Relaxed surfaces of Pd2Al5 (P63/mmc)

Miller indices refer to the conventional cell with roughly a = 8.0 Å, c = 7.9 Å. A slab's termination, or an adsorbate's site, needn't be the most stable one. Unless it was free, the lattice is the bulk crystal's, which may come from another functional.

A (20-23) slab (100 Al and 40 Pd atoms), relaxed in r2SCAN with the first 50 atoms held:
140
Lattice="8.1448 0 0 4.0724 26.2276 0 0 0 24.2686" pbc="T T F"
Pd 2.448 12.169 10.232
Pd 5.697 12.169 10.232
Al 8.145 2.289 10.265
Pd 6.52 18.635 10.299
Pd 9.77 18.635 10.299
Pd 4.072 5.33 10.439
Al 1.732 9.446 10.388
Al 6.413 9.446 10.388
Al 4.072 14.469 10.387
Al 4.072 7.82 10.454
Al 8.145 11.662 10.604
Al 2.34 0.931 10.698
Al 5.804 0.931 10.698
Pd 8.145 4.947 10.72
Al 5.841 24.402 10.878
Al 10.449 24.402 10.878
Al 8.145 20.537 11.307
Al 5.841 16.671 11.737
Al 10.449 16.671 11.737
Pd 4.072 9.899 11.895
Al 6.413 13.915 11.917
Al 9.877 13.915 11.917
Al 4.072 3.184 12.011
Al 8.145 0.376 12.228
Al 2.34 5.4 12.227
Al 5.804 5.4 12.227
Al 8.145 7.025 12.16
Pd 8.145 9.516 12.175
Al 4.072 12.557 12.349
Pd 6.52 22.438 12.316
Pd 9.77 22.438 12.316
Pd 1.625 2.676 12.382
Pd 6.52 2.676 12.382
Pd 8.145 15.598 12.523
Al 8.145 18.088 12.538
Al 5.804 19.714 12.471
Al 10.485 19.714 12.471
Al 8.145 24.738 12.47
Al 4.072 21.93 12.687
Al 6.413 11.199 12.782
Al 9.877 11.199 12.782
Pd 4.072 15.215 12.803
Al 2.304 8.442 12.961
Al 5.841 8.442 12.961
Al 8.145 4.577 13.391
Al 2.304 0.712 13.82
Al 5.841 0.712 13.82
Pd 8.145 20.167 13.978
Al 5.804 24.183 14
Al 10.485 24.183 14
Al 8.145 0.036 7.155
Al 5.955 19.744 7.742
Al 10.335 19.744 7.742
Al 8.145 8.667 7.833
Al 4.072 12.622 7.814
Al 6.445 22.561 7.808
Al 9.845 22.561 7.808
Pd 8.145 15.684 7.943
Al 8.145 18.264 7.872
Al 4.072 6.504 8.023
Pd 4.072 15.125 8.047
Al 8.145 3.901 8.124
Al 6.674 11.021 8.059
Al 9.616 11.021 8.059
Pd 4.072 21.357 8.227
Al 6.388 25.32 8.193
Al 9.902 25.32 8.193
Pd 1.551 1.671 8.296
Pd 6.593 1.671 8.296
Pd 2.402 8.411 8.305
Pd 5.743 8.411 8.305
Al 4.072 23.822 8.266
Al 4.072 1.396 8.449
Al 5.777 16.941 8.359
Al 10.512 16.941 8.359
Al 6.366 14.056 8.571
Al 9.924 14.056 8.571
Pd 8.145 20.825 8.737
Al 4.072 10.274 9.002
Al 1.707 6.287 9.411
Al 6.438 6.287 9.411
Al 4.072 18.996 9.628
Al 2.353 3.625 9.699
Al 5.792 3.625 9.699
Pd 4.072 25.814 9.894
Al 8.145 22.968 10.111
Pd 8.145 25.481 10.099
Al 8.145 16.521 10.155
Al 5.677 21.302 10.175
Al 10.613 21.302 10.175
Al 4.072 17.31 14.24
Al 8.145 13.468 14.252
Al 6.345 15.587 14.264
Al 9.945 15.587 14.264
Pd 4.072 19.819 14.309
Pd 1.661 6.468 14.376
Pd 6.484 6.468 14.376
Al 4.072 10.717 14.382
Pd 2.484 12.958 14.394
Pd 5.66 12.958 14.394
Al 8.145 22.815 14.389
Al 2.471 3.821 14.521
Al 5.674 3.821 14.521
Al 8.145 8.581 14.539
Pd 4.072 25.88 14.544
Al 8.145 2.134 14.638
Pd 8.145 25.517 14.878
Al 5.798 21.49 15.03
Al 10.491 21.49 15.03
Al 4.072 6.145 15.098
Al 6.431 18.803 15.242
Al 9.859 18.803 15.242
Al 4.072 14.818 15.707
Pd 8.145 4.279 15.975
Al 4.072 1.382 16.152
Al 1.765 11.121 16.171
Al 6.379 11.121 16.171
Al 2.355 8.198 16.323
Al 5.79 8.198 16.323
Pd 6.572 23.466 16.314
Pd 9.718 23.466 16.314
Pd 5.731 16.682 16.355
Pd 10.559 16.682 16.355
Al 4.072 23.836 16.352
Al 5.874 26.006 16.434
Al 10.416 26.006 16.434
Pd 4.072 3.793 16.49
Pd 8.145 9.446 16.742
Pd 4.072 10 16.679
Al 6.596 14.048 16.681
Al 9.694 14.048 16.681
Al 8.145 16.346 16.678
Al 4.072 18.594 16.693
Al 8.145 21.349 16.651
Al 8.145 6.864 16.835
Al 1.732 2.544 16.878
Al 6.412 2.544 16.878
Al 2.172 5.381 16.948
Al 5.973 5.381 16.948
Al 4.072 12.508 16.948

A (20-21) slab (80 Al and 32 Pd atoms), relaxed in r2SCAN with the first 43 atoms held:
112
Lattice="8.1448 0 0 4.0724 17.0252 0 0 0 26.7444" pbc="T T F"
Al 4.072 14.207 11.1
Al 4.072 1.39 11.204
Al 5.841 16.788 11.199
Al 10.449 16.788 11.199
Pd 4.072 3.908 11.442
Al 1.732 5.476 11.579
Al 6.413 5.476 11.579
Al 8.145 8.083 11.621
Pd 8.145 3.711 11.875
Al 4.072 9.974 12.142
Pd 5.697 12.125 12.091
Pd 10.593 12.125 12.091
Pd 2.448 7.822 12.193
Pd 5.697 7.822 12.193
Pd 8.145 16.236 12.41
Al 8.145 11.865 12.663
Al 6.413 14.472 12.705
Al 9.877 14.472 12.705
Pd 4.072 16.04 12.842
Al 8.145 1.532 13.08
Al 2.304 3.16 13.085
Al 5.841 3.16 13.085
Al 4.072 5.741 13.185
Al 6.413 9.827 13.56
Al 9.877 9.827 13.56
Al 4.072 13.499 13.747
Al 2.34 0.147 13.934
Al 5.804 0.147 13.934
Al 8.145 4.233 14.31
Al 1.768 6.814 14.409
Al 6.376 6.814 14.409
Al 4.072 8.442 14.414
Pd 4.072 10.959 14.652
Al 6.413 12.527 14.789
Al 9.877 12.527 14.789
Al 8.145 15.134 14.831
Pd 8.145 10.762 15.085
Pd 1.625 2.151 15.301
Pd 6.52 2.151 15.301
Al 0 0 15.352
Pd 5.697 14.874 15.403
Pd 10.593 14.874 15.403
Pd 4.072 6.263 15.62
Al 5.72 12.222 7.473
Al 10.57 12.222 7.473
Al 8.145 16.319 7.451
Al 1.377 2.939 7.738
Al 6.768 2.939 7.738
Al 4.072 7.076 7.77
Al 2.396 9.552 7.989
Al 5.748 9.552 7.989
Al 8.145 11.26 8.184
Pd 8.145 13.728 8.298
Al 5.835 15.367 8.371
Al 10.455 15.367 8.371
Al 8.145 0.746 8.582
Al 4.072 2.838 8.597
Pd 4.072 13.67 8.636
Pd 2.45 0.722 8.955
Pd 5.695 0.722 8.955
Pd 2.534 4.898 9.031
Pd 5.611 4.898 9.031
Pd 8.145 9.072 9.18
Al 6.408 7.291 9.319
Al 9.882 7.291 9.319
Al 8.145 4.754 9.356
Al 4.072 11.437 9.772
Pd 4.072 8.92 9.937
Al 6.39 13.156 9.958
Al 9.9 13.156 9.958
Al 8.145 15.606 10.032
Al 1.789 2.736 10.416
Al 6.356 2.736 10.416
Al 4.072 6.429 10.474
Al 6.431 10.104 10.684
Al 9.858 10.104 10.684
Al 2.362 4.517 15.915
Al 5.783 4.517 15.915
Al 4.072 1.894 15.987
Pd 8.145 6.093 15.983
Al 8.145 8.586 16.348
Al 5.825 10.236 16.27
Al 10.464 10.236 16.27
Al 4.072 12.861 16.448
Al 8.145 3.592 16.938
Al 6.308 16.897 16.972
Al 9.982 16.897 16.972
Al 2.37 7.193 17.263
Al 5.775 7.193 17.263
Pd 8.145 1.141 17.491
Al 8.145 11.209 17.597
Al 6.186 14.196 17.815
Al 10.103 14.196 17.815
Al 2.315 2.718 18.113
Al 5.83 2.718 18.113
Al 4.072 5.089 18.166
Pd 4.072 0.974 18.393
Pd 1.487 5.065 18.379
Pd 6.658 5.065 18.379
Pd 6.521 9.278 18.38
Pd 9.769 9.278 18.38
Al 8.145 7.184 18.761
Pd 4.072 13.357 18.836
Al 4.072 9.47 18.891
Pd 8.145 13.265 18.935
Al 4.072 15.875 18.874
Al 5.894 11.679 19.034
Al 10.396 11.679 19.034
Al 8.145 15.732 19.143
Al 8.145 3.051 19.643
Al 1.652 0.711 19.698
Al 6.493 0.711 19.698

A (0001) slab (80 Al and 32 Pd atoms), relaxed in r2SCAN:
112
Lattice="8.1448 0 0 0 14.1072 0 0 0 29.7752" pbc="T T F"
Al 0 14.106 6.626
Al 0 2.393 7.705
Al 2.102 12.918 7.683
Al 6.042 12.918 7.683
Al 4.072 9.474 7.828
Al 2.017 5.828 7.85
Al 6.128 5.828 7.85
Pd 0 4.633 8.911
Pd 4.072 11.82 8.87
Al 4.072 0.392 8.999
Al 2.339 3.295 9.012
Al 5.805 3.295 9.012
Al 0 7.367 8.956
Al 1.726 10.447 8.984
Al 6.418 10.447 8.984
Pd 4.072 5.109 9.115
Pd 2.422 8.02 9.078
Pd 5.723 8.02 9.078
Pd 1.6 0.9 9.19
Pd 6.545 0.9 9.19
Pd 0 12.284 9.157
Al 0 2.757 10.599
Al 1.622 5.634 10.593
Al 6.522 5.634 10.593
Al 4.072 9.903 10.576
Al 2.417 12.714 10.58
Al 5.728 12.714 10.58
Al 4.072 7.055 10.912
Al 0 14.098 11.051
Al 1.721 8.413 11.414
Al 6.424 8.413 11.414
Al 0 11.387 11.442
Al 2.346 1.345 11.497
Al 5.799 1.345 11.497
Al 4.072 4.335 11.465
Al 1.754 3.679 12.916
Al 6.391 3.679 12.916
Pd 2.468 6.125 12.928
Pd 5.676 6.125 12.928
Al 0 6.734 12.863
Pd 4.072 8.916 12.926
Pd 0 9.406 12.935
Al 2.314 10.743 12.86
Al 5.831 10.743 12.86
Al 4.072 13.781 12.935
Pd 0 1.846 12.998
Pd 4.072 2.344 12.977
Pd 1.615 13.167 12.994
Pd 6.53 13.167 12.994
Al 4.072 4.348 14.417
Al 1.73 8.406 14.395
Al 6.415 8.406 14.395
Al 0 11.385 14.445
Al 2.35 1.356 14.463
Al 5.794 1.356 14.463
Al 4.072 7.057 14.861
Al 0 14.104 14.914
Al 1.722 5.697 15.313
Al 6.423 5.697 15.313
Al 4.072 9.776 15.33
Al 0 2.706 15.359
Al 2.343 12.755 15.38
Al 5.802 12.755 15.38
Pd 1.604 0.929 16.847
Pd 6.541 0.929 16.847
Pd 0 4.709 16.798
Pd 4.072 5.208 16.777
Al 0 7.38 16.841
Pd 2.458 7.994 16.782
Pd 5.687 7.994 16.782
Pd 4.072 11.754 16.84
Pd 0 12.244 16.849
Al 4.072 0.32 16.912
Al 2.319 3.374 16.859
Al 5.826 3.374 16.859
Al 1.758 10.418 16.915
Al 6.387 10.418 16.915
Al 0 2.719 18.311
Al 1.726 5.708 18.278
Al 6.418 5.708 18.278
Al 4.072 9.774 18.334
Al 2.351 12.748 18.361
Al 5.793 12.748 18.361
Al 4.072 7.063 18.724
Al 0 -0.001 18.863
Al 2.45 1.42 19.182
Al 5.695 1.42 19.182
Al 4.072 4.296 19.176
Al 1.656 8.446 19.195
Al 6.489 8.446 19.195
Al 0 11.258 19.199
Pd 2.473 6.154 20.585
Pd 5.672 6.154 20.585
Pd 4.072 8.876 20.618
Pd 0 1.945 20.66
Pd 1.65 13.141 20.697
Pd 6.495 13.141 20.697
Al 1.733 3.759 20.763
Al 6.412 3.759 20.763
Al 0 6.661 20.776
Al 2.346 10.713 20.791
Al 5.799 10.713 20.791
Al 4.072 13.794 20.819
Pd 4.072 2.42 20.864
Pd 0 9.341 20.905
Al 2.055 1.226 21.925
Al 6.089 1.226 21.925
Al 0 11.687 21.948
Al 4.072 4.66 22.071
Al 1.97 8.243 22.093
Al 6.175 8.243 22.093
Al 4.072 7.055 23.149

A (11-22) slab (80 Al and 32 Pd atoms), relaxed in r2SCAN with the first 44 atoms held:
112
Lattice="11.2412 0 0 0 14.1072 0 0 0 25.0879" pbc="T T F"
Al 9.858 1.351 10.604
Al 4.237 5.702 10.604
Al 7.978 9.756 11.141
Al 2.357 11.405 11.141
Pd 5.778 7.992 11.185
Pd 0.158 13.169 11.185
Al 5.674 3.372 11.284
Al 0.054 3.681 11.284
Al 2.67 0 11.469
Al 8.29 7.054 11.469
Al 5.286 10.426 11.654
Al 10.907 10.735 11.654
Pd 5.182 0.938 11.753
Al 2.982 2.702 11.797
Al 8.603 4.351 11.797
Pd 10.803 6.116 11.753
Al 1.103 8.405 12.334
Al 6.723 12.756 12.334
Al 0.662 1.351 12.754
Al 6.282 5.702 12.754
Pd 9.625 2.351 12.872
Pd 4.005 4.702 12.872
Al 4.005 7.363 12.872
Pd 9.625 8.93 12.872
Pd 4.005 12.231 12.872
Al 9.625 13.798 12.872
Al 7.348 1.351 12.991
Al 1.727 5.702 12.991
Al 6.907 8.405 13.41
Al 1.287 12.756 13.41
Al 5.027 2.702 13.947
Al 10.648 4.351 13.947
Pd 2.828 0.938 13.992
Pd 8.448 6.116 13.992
Al 2.724 10.426 14.091
Al 8.344 10.735 14.091
Al 5.34 0 14.276
Al 10.96 7.054 14.276
Al 2.336 3.372 14.46
Al 7.956 3.681 14.46
Pd 2.231 7.992 14.559
Al 0.032 9.756 14.604
Al 5.652 11.405 14.604
Pd 7.852 13.169 14.559
Pd 4.197 2.278 7.278
Pd 9.817 4.776 7.278
Al 1.963 1.206 7.375
Al 6.484 1.536 7.386
Al 0.863 5.517 7.386
Al 7.584 5.848 7.375
Al 10.014 7.352 7.407
Al 4.393 13.809 7.407
Al 1.339 8.232 7.722
Pd 3.827 8.739 7.68
Pd 9.447 12.422 7.68
Al 6.96 12.929 7.722
Al 10.925 2.698 8.134
Al 5.305 4.355 8.134
Al 8.539 10.307 8.381
Al 2.918 10.854 8.381
Al 11.149 0.009 8.469
Pd 8.661 0.999 8.455
Al 8.107 3.431 8.545
Al 2.487 3.623 8.545
Pd 3.04 6.055 8.455
Al 5.529 7.045 8.469
Al 5.802 9.71 8.921
Al 0.181 11.451 8.921
Pd 7.986 7.932 9.03
Pd 2.366 13.229 9.03
Al 3.993 1.431 9.537
Al 9.614 5.623 9.537
Al 6.927 0.352 10.086
Pd 1.305 1.86 10.135
Pd 6.925 5.193 10.135
Al 1.306 6.701 10.086
Al 3.531 8.374 10.08
Al 10.279 8.376 10.081
Pd 1.281 9.435 10.054
Pd 6.901 11.726 10.054
Al 4.658 12.785 10.081
Al 9.151 12.787 10.08
Al 9.337 1.323 15.076
Al 3.717 5.731 15.076
Al 4.518 8.405 15.524
Al 10.139 12.755 15.524
Pd 6.69 1.849 15.705
Pd 1.07 5.204 15.705
Pd 6.769 9.42 15.712
Pd 1.149 11.741 15.712
Al 9.041 8.358 15.89
Al 3.421 12.803 15.89
Al 1.239 0.301 15.974
Al 6.859 6.752 15.974
Al 4.089 1.527 16.335
Al 9.71 5.527 16.335
Pd 0.17 8.031 16.614
Pd 5.791 13.129 16.614
Al 2.296 9.668 16.797
Al 7.916 11.493 16.797
Al 0.435 3.152 17.026
Al 6.056 3.901 17.026
Al 8.079 0.068 17.194
Pd 10.444 1.021 17.195
Al 8.732 3.034 17.17
Al 3.112 4.019 17.17
Pd 4.823 6.033 17.195
Al 2.459 6.985 17.194
Al 10.704 10.4 17.288
Al 5.083 10.761 17.288
Al 4.865 8.357 18.234
Al 10.485 12.804 18.234
